Relaxed surfaces of HfTi2O6 (C2/m)

Miller indices refer to the conventional cell with roughly a = 9.9 Å, b = 3.6 Å, c = 6.7 Å, beta = 118.9°. A slab's termination, or an adsorbate's site, needn't be the most stable one. Unless it was free, the lattice is the bulk crystal's, which may come from another functional.

A (001) slab (3 Hf, 18 O and 6 Ti atoms), relaxed in r2SCAN+rVV10 with the first 13 atoms held:
27
Lattice="3.6157 0 0 -1.8078 4.9007 0 0 0 31.0807" pbc="T T F"
Ti 0 2.956 11.947
O 1.808 3.481 12.051
O 0 4.638 13.265
Ti 0 0.263 13.369
O 0 2.053 13.831
O 1.808 4.32 15.032
Hf 0 3.219 15.54
O 1.808 2.118 16.048
O 0 4.384 17.25
Ti 1.808 1.273 17.712
O 0 1.799 17.816
O 1.808 2.956 19.03
Ti 0 3.482 19.134
O 0 1.829 7.023
Ti 1.808 2.099 7.569
O 1.808 3.791 8.088
O 1.808 1.107 9.103
Hf 1.808 4.845 9.758
O 0 3.851 10.302
O 0 1.184 11.468
O 1.808 0.352 19.613
O 0 2.586 20.778
Hf 1.808 1.592 21.322
O 0 0.43 21.978
O 1.808 2.646 22.992
Ti 1.808 4.338 23.512
O 0 4.609 24.057

A (11-2) slab (5 Hf, 30 O and 10 Ti atoms), relaxed in r2SCAN+rVV10 with the first 15 atoms held:
45
Lattice="5.2236 0 0 0.2989 8.0863 0 0 0 27.0194" pbc="T T F"
O 1.926 2.393 12.023
O 4.678 3.889 12.216
O 4.352 1.362 12.264
O 2.939 7.674 12.337
O 2.612 5.147 12.385
O 5.365 6.643 12.578
Ti 1.82 6.538 13.343
Hf 3.02 3.329 13.51
Ti 4.219 0.119 13.676
O 0.675 0.014 14.442
O 3.427 1.51 14.634
O 3.399 7.069 14.683
O 1.361 2.769 14.803
O 1.688 5.295 14.755
O 4.113 4.264 14.996
O 2.371 3.669 7.44
O 4.534 1.583 7.524
O 5.112 4.409 7.606
Ti 3.92 3.247 8.2
O 1.246 6.73 8.331
Ti 1.442 4.907 8.489
Hf 5.183 0.293 8.809
O 3.11 4.742 9.593
O 4.071 2.079 9.935
O 1.33 1.157 9.984
O 0.51 4.329 10.13
O 4.136 7.503 10.052
Ti 2.921 0.904 10.994
Ti 0.311 2.706 11.131
Hf 4.144 5.567 11.068
Ti 0.505 3.951 15.888
Hf 1.896 1.09 15.951
Ti 3.119 5.753 16.025
O 0.306 2.329 16.889
O 4.71 5.5 17.035
O 2.203 7.24 16.967
O 1.968 4.579 17.084
O 2.93 1.916 17.427
Hf 0.856 6.365 18.21
Ti 4.597 1.75 18.531
O 5.092 8.014 18.688
Ti 2.12 3.41 18.819
O 0.927 2.248 19.413
O 1.505 5.075 19.496
O 3.668 2.988 19.579

A (110) slab (4 Hf, 24 O and 8 Ti atoms), relaxed in r2SCAN+rVV10 with the first 14 atoms held:
36
Lattice="5.2236 0 0 -2.2039 5.8715 0 0 0 27.3814" pbc="T T F"
Ti 2.968 4.833 11.433
Hf 2.721 1.287 12.025
O -0.577 5.404 11.954
O 3.814 3.042 12.097
Ti 0.27 3.613 12.618
O 1.849 5.018 12.94
O 1.062 2.035 13.22
O 3.128 1.182 14.161
O 0.137 4.072 14.442
Ti 1.716 5.476 14.764
O 0.376 0.176 15.284
Hf 1.469 1.931 15.356
O 2.563 3.685 15.428
Ti -0.981 4.257 15.948
O -2.077 5.614 7.624
O 2.889 2.573 7.811
Ti -1.112 4.219 8.132
O 0.661 4.853 8.461
O 0.014 2.373 8.586
Hf 3.86 0.833 8.736
Ti 1.593 3.001 9.175
O 3.308 4.169 9.725
O 2.234 1.426 9.983
O 4.384 0.525 10.725
O 1.326 3.537 11.04
O 0.66 5.553 16.341
O -0.194 2.693 16.657
O 1.956 1.792 17.399
O -1.322 4.921 17.657
Ti 2.597 0.217 18.206
Hf 0.33 2.384 18.646
O 4.177 0.845 18.795
O 1.325 4.236 18.921
Ti 3.098 4.87 19.25
O 1.301 0.645 19.571
O -1.16 3.475 19.757

A (10-1) slab (4 Hf, 24 O and 8 Ti atoms), relaxed in r2SCAN+rVV10 with the first 16 atoms held:
36
Lattice="3.6157 0 0 0 8.7503 0 0 0 27.0358" pbc="T T F"
O 0 2.567 11.127
Ti 1.808 2.894 11.552
O 1.808 7.587 11.56
Hf 0 0 11.904
O 1.808 1.163 12.247
Ti 1.808 5.856 12.256
O 0 6.183 12.68
O 1.808 3.936 13.078
O 0 8.501 13.957
O 1.808 6.254 14.356
O 0 2.524 14.789
Ti 0 6.581 14.78
Hf 1.808 3.687 15.132
Ti 0 0.793 15.484
O 0 4.85 15.475
O 1.808 1.12 15.909
O 0 1.015 7.539
O 1.808 7.358 7.88
O 0 4.049 8.237
Ti 0 8.06 8.331
Hf 1.808 5.336 8.81
Ti 0 2.236 8.891
O 0 6.306 9.237
O 1.808 2.459 9.42
O 0 0.243 9.867
O 1.808 4.821 10.721
O 0 7.617 16.315
O 1.808 3.444 17.169
O 0 1.228 17.615
O 1.808 6.132 17.799
Ti 1.808 1.45 18.145
Hf 0 7.101 18.226
Ti 1.808 4.377 18.705
O 1.808 8.388 18.798
O 0 5.079 19.155
O 1.808 2.672 19.496

A (010) slab (6 Hf, 36 O and 12 Ti atoms), relaxed in r2SCAN+rVV10 with the first 18 atoms held:
54
Lattice="6.6025 0 0 1.8244 8.558 0 0 0 24.0392" pbc="T T F"
Hf 0 0 11.116
O 4.542 0.185 11.116
Ti 3.266 1.522 11.116
O 1.295 2.349 11.116
O 4.307 3.07 11.116
O 4.12 5.488 11.116
O 7.132 6.209 11.116
Ti 5.161 7.036 11.116
O 3.885 8.373 11.116
O 6.509 1.209 12.924
O 2.919 1.93 12.924
Ti 0.948 2.757 12.924
O 6.274 4.094 12.924
Hf 4.213 4.279 12.924
O 2.153 4.464 12.924
Ti 7.479 5.801 12.924
O 5.508 6.628 12.924
O 1.918 7.349 12.924
O 4.59 0.344 7.213
O 3.837 8.214 7.213
Ti 3.099 1.521 7.534
O 1.135 2.031 7.461
O 7.292 6.527 7.461
Ti 5.328 7.037 7.534
O 4.037 3.002 7.608
O 4.39 5.556 7.608
Hf 0 0 7.803
Ti 0.943 2.74 9.215
O 6.293 4.149 9.215
Hf 4.213 4.279 9.203
O 2.134 4.409 9.215
Ti 7.484 5.818 9.215
O 2.768 1.648 9.297
O 5.659 6.91 9.297
O 6.37 1.219 9.395
O 2.057 7.338 9.395
O 4.446 3.059 14.644
O 3.981 5.498 14.644
O 1.445 2.631 14.742
O 6.982 5.927 14.742
Hf 0 0 14.837
O 4.523 0.13 14.824
Ti 3.27 1.539 14.824
Ti 5.157 7.019 14.824
O 3.904 8.428 14.824
Hf 4.213 4.279 16.236
O 6.779 1.277 16.431
O 1.648 7.281 16.431
Ti 1.115 2.758 16.505
Ti 7.312 5.8 16.505
O 3.079 2.248 16.578
O 5.348 6.31 16.578
O 6.226 3.935 16.826
O 2.201 4.623 16.826

A (110) slab (6 Hf, 36 O and 12 Ti atoms), relaxed in r2SCAN+rVV10 with the first 18 atoms held:
54
Lattice="5.2236 0 0 -2.2039 5.8715 0 0 0 34.0427" pbc="T T F"
O 3.128 1.182 14.161
O 0.137 4.072 14.442
Ti 1.716 5.476 14.764
O 0.376 0.176 15.284
Hf 1.469 1.931 15.356
O 2.563 3.685 15.428
Ti -0.981 4.257 15.948
O 0.598 5.661 16.27
O -0.189 2.679 16.551
O 1.877 1.826 17.492
O -1.114 4.715 17.772
Ti 2.669 0.248 18.094
O 4.348 0.82 18.615
Hf 0.218 2.574 18.687
O 1.312 4.329 18.758
Ti 2.991 4.9 19.279
O 1.55 0.433 19.601
O 3.783 3.323 19.881
O 3.092 5.559 7.639
O 2.845 2.513 7.81
Ti -1.144 4.17 8.119
O 0.6 4.839 8.422
O -0.011 2.326 8.55
Hf 3.811 0.793 8.715
Ti 1.558 2.927 9.187
O 3.313 4.084 9.734
O 2.211 1.423 10.056
O 4.391 0.466 10.668
O 1.191 3.643 10.966
Ti 2.93 4.742 11.414
Hf 2.839 1.069 12.079
O 3.728 2.978 12.14
O -0.705 5.386 12.053
Ti 0.226 3.561 12.556
O 1.756 5.147 12.875
O 1.101 2.057 13.151
O 0.586 2.448 20.892
O 2.951 5.229 21.168
Ti 1.461 0.944 21.487
O 3.183 1.527 21.903
Hf -1.151 3.436 21.963
O 0.188 4.991 21.989
Ti 1.777 5.635 22.629
O 0.497 0.862 23.077
O 2.52 4.039 23.375
O -0.524 3.082 23.987
O 3.598 0.421 24.309
Ti 0.129 1.578 24.856
Hf 3.1 3.712 25.328
O 1.698 2.179 25.492
O -1.116 5.537 25.621
Ti 2.831 0.335 25.924
O 4.066 1.992 26.233
O 1.616 4.817 26.404

A (10-1) slab (6 Hf, 36 O and 12 Ti atoms), relaxed in r2SCAN+rVV10 with the first 18 atoms held:
54
Lattice="3.6157 0 0 0 8.7503 0 0 0 33.4931" pbc="T T F"
O 0 8.501 13.957
O 1.808 6.254 14.356
O 0 2.524 14.789
Ti 0 6.581 14.78
Hf 1.808 3.687 15.132
Ti 0 0.793 15.484
O 0 4.85 15.475
O 1.808 1.12 15.909
O 0 7.623 16.307
O 1.808 3.438 17.186
O 0 1.191 17.584
Ti 1.808 1.517 18.009
O 1.808 6.211 18.018
Hf 0 7.374 18.361
Ti 1.808 4.48 18.713
O 1.808 8.537 18.704
O 0 4.806 19.137
O 1.808 2.559 19.536
O 0 0.996 7.543
O 1.808 7.348 7.905
O 0 4.027 8.235
Ti 0 8.03 8.363
Hf 1.808 5.312 8.826
Ti 0 2.216 8.87
O 0 6.283 9.236
O 1.808 2.467 9.426
O 0 0.224 9.887
O 1.808 4.851 10.739
O 0 2.487 11.165
Ti 1.808 2.973 11.53
O 1.808 7.682 11.679
Hf 0 0.292 11.943
Ti 1.808 5.972 12.302
O 1.808 1.276 12.369
O 0 6.062 12.737
O 1.808 3.941 13.071
O 0 7.12 20.422
O 1.808 4.999 20.756
O 0 1.034 21.124
Ti 0 5.088 21.191
Hf 1.808 2.018 21.55
O 0 3.378 21.814
Ti 0 8.087 21.963
O 1.808 8.574 22.328
O 0 6.21 22.754
O 1.808 2.086 23.606
O 0 8.594 24.067
O 1.808 4.778 24.258
Ti 1.808 0.095 24.623
Hf 0 5.748 24.667
Ti 1.808 3.031 25.13
O 1.808 7.034 25.258
O 0 3.712 25.588
O 1.808 1.314 25.95

A (001) slab (3 Hf, 18 O and 6 Ti atoms), relaxed in r2SCAN+rVV10 with the first 13 atoms held:
27
Lattice="3.6189 0 0 -1.8094 4.9015 0 0 0 31.1122" pbc="T T F"
Ti 0 2.953 11.958
O 1.809 3.475 12.065
O 0 4.638 13.273
Ti 0 0.258 13.38
O 0 2.049 13.844
O 1.809 4.314 15.045
Hf 0 3.212 15.556
O 1.809 2.109 16.067
O 0 4.374 17.268
Ti 1.809 1.263 17.732
O 0 1.785 17.839
O 1.809 2.948 19.047
Ti 0 3.47 19.154
O 0 1.825 7.039
Ti 1.809 2.096 7.583
O 1.809 3.788 8.102
O 1.809 1.103 9.116
Hf 1.809 4.843 9.771
O 0 3.85 10.315
O 0 1.181 11.48
O 1.809 0.341 19.632
O 0 2.574 20.798
Hf 1.809 1.58 21.341
O 0 0.419 21.996
O 1.809 2.635 23.011
Ti 1.809 4.327 23.529
O 0 4.598 24.073

A (110) slab (4 Hf, 24 O and 8 Ti atoms), relaxed in r2SCAN+rVV10 with the first 14 atoms held:
36
Lattice="5.2248 0 0 -2.2119 5.8796 0 0 0 27.3912" pbc="T T F"
Ti 2.961 4.834 11.436
Hf 2.718 1.284 12.029
O -0.584 5.407 11.957
O 3.808 3.042 12.1
Ti 0.264 3.614 12.621
O 1.844 5.016 12.946
O 1.057 2.035 13.224
O 3.126 1.176 14.167
O 0.127 4.075 14.446
Ti 1.707 5.476 14.77
O 0.375 0.169 15.291
Hf 1.465 1.927 15.362
O 2.555 3.684 15.434
Ti -0.989 4.257 15.955
O -2.086 5.62 7.634
O 2.884 2.575 7.815
Ti -1.12 4.224 8.136
O 0.652 4.858 8.465
O 0.008 2.373 8.592
Hf 3.857 0.833 8.741
Ti 1.587 3.002 9.18
O 3.302 4.17 9.729
O 2.232 1.428 9.988
O 4.381 0.518 10.729
O 1.318 3.541 11.042
O 0.653 5.55 16.349
O -0.198 2.693 16.662
O 1.951 1.783 17.403
O -1.331 4.921 17.662
Ti 2.596 0.209 18.211
Hf 0.326 2.378 18.65
O 4.175 0.838 18.799
O 1.319 4.233 18.926
Ti 3.091 4.867 19.255
O 1.299 0.636 19.576
O -1.167 3.471 19.758

A (11-2) slab (5 Hf, 30 O and 10 Ti atoms), relaxed in r2SCAN+rVV10 with the first 15 atoms held:
45
Lattice="5.2248 0 0 0.2946 8.0975 0 0 0 27.0269" pbc="T T F"
O 1.923 2.398 12.026
O 4.674 3.895 12.217
O 4.351 1.363 12.265
O 2.928 7.691 12.341
O 2.605 5.159 12.389
O 5.356 6.656 12.58
Ti 1.812 6.551 13.348
Hf 3.013 3.337 13.513
Ti 4.214 0.122 13.679
O 0.669 0.018 14.447
O 3.421 1.514 14.638
O 3.392 7.08 14.686
O 1.352 2.779 14.81
O 1.675 5.31 14.762
O 4.103 4.275 15.001
O 2.368 3.672 7.449
O 4.528 1.581 7.529
O 5.112 4.409 7.611
Ti 3.918 3.247 8.204
O 1.233 6.736 8.339
Ti 1.438 4.913 8.495
Hf 5.181 0.293 8.816
O 3.106 4.754 9.596
O 4.068 2.084 9.939
O 1.325 1.161 9.988
O 0.506 4.334 10.134
O 4.127 7.516 10.058
Ti 2.917 0.906 10.999
Ti 0.306 2.71 11.134
Hf 4.14 5.575 11.072
Ti 0.495 3.964 15.893
Hf 1.886 1.099 15.955
Ti 3.108 5.767 16.028
O 0.295 2.339 16.893
O 4.701 5.512 17.039
O 2.193 7.254 16.969
O 1.958 4.589 17.088
O 2.919 1.919 17.431
Hf 0.845 6.381 18.211
Ti 4.588 1.76 18.532
O 5.087 8.034 18.688
Ti 2.108 3.426 18.823
O 0.914 2.264 19.416
O 1.497 5.092 19.498
O 3.658 3.001 19.578

A (10-1) slab (4 Hf, 24 O and 8 Ti atoms), relaxed in r2SCAN+rVV10 with the first 16 atoms held:
36
Lattice="3.6189 0 0 0 8.7624 0 0 0 27.0403" pbc="T T F"
O 0 2.577 11.128
Ti 1.809 2.899 11.553
O 1.809 7.596 11.563
Hf 0 0 11.905
O 1.809 1.166 12.247
Ti 1.809 5.863 12.258
O 0 6.186 12.683
O 1.809 3.941 13.081
O 0 8.508 13.959
O 1.809 6.264 14.358
O 0 2.521 14.793
Ti 0 6.586 14.782
Hf 1.809 3.687 15.135
Ti 0 0.788 15.488
O 0 4.853 15.477
O 1.809 1.11 15.912
O 0 1.02 7.545
O 1.809 7.376 7.887
O 0 4.056 8.244
Ti 0 8.078 8.334
Hf 1.809 5.351 8.814
Ti 0 2.246 8.896
O 0 6.317 9.236
O 1.809 2.461 9.425
O 0 0.245 9.872
O 1.809 4.829 10.722
O 0 7.621 16.318
O 1.809 3.442 17.168
O 0 1.226 17.616
O 1.809 6.132 17.805
Ti 1.809 1.441 18.144
Hf 0 7.098 18.227
Ti 1.809 4.371 18.706
O 1.809 8.393 18.796
O 0 5.073 19.153
O 1.809 2.667 19.495
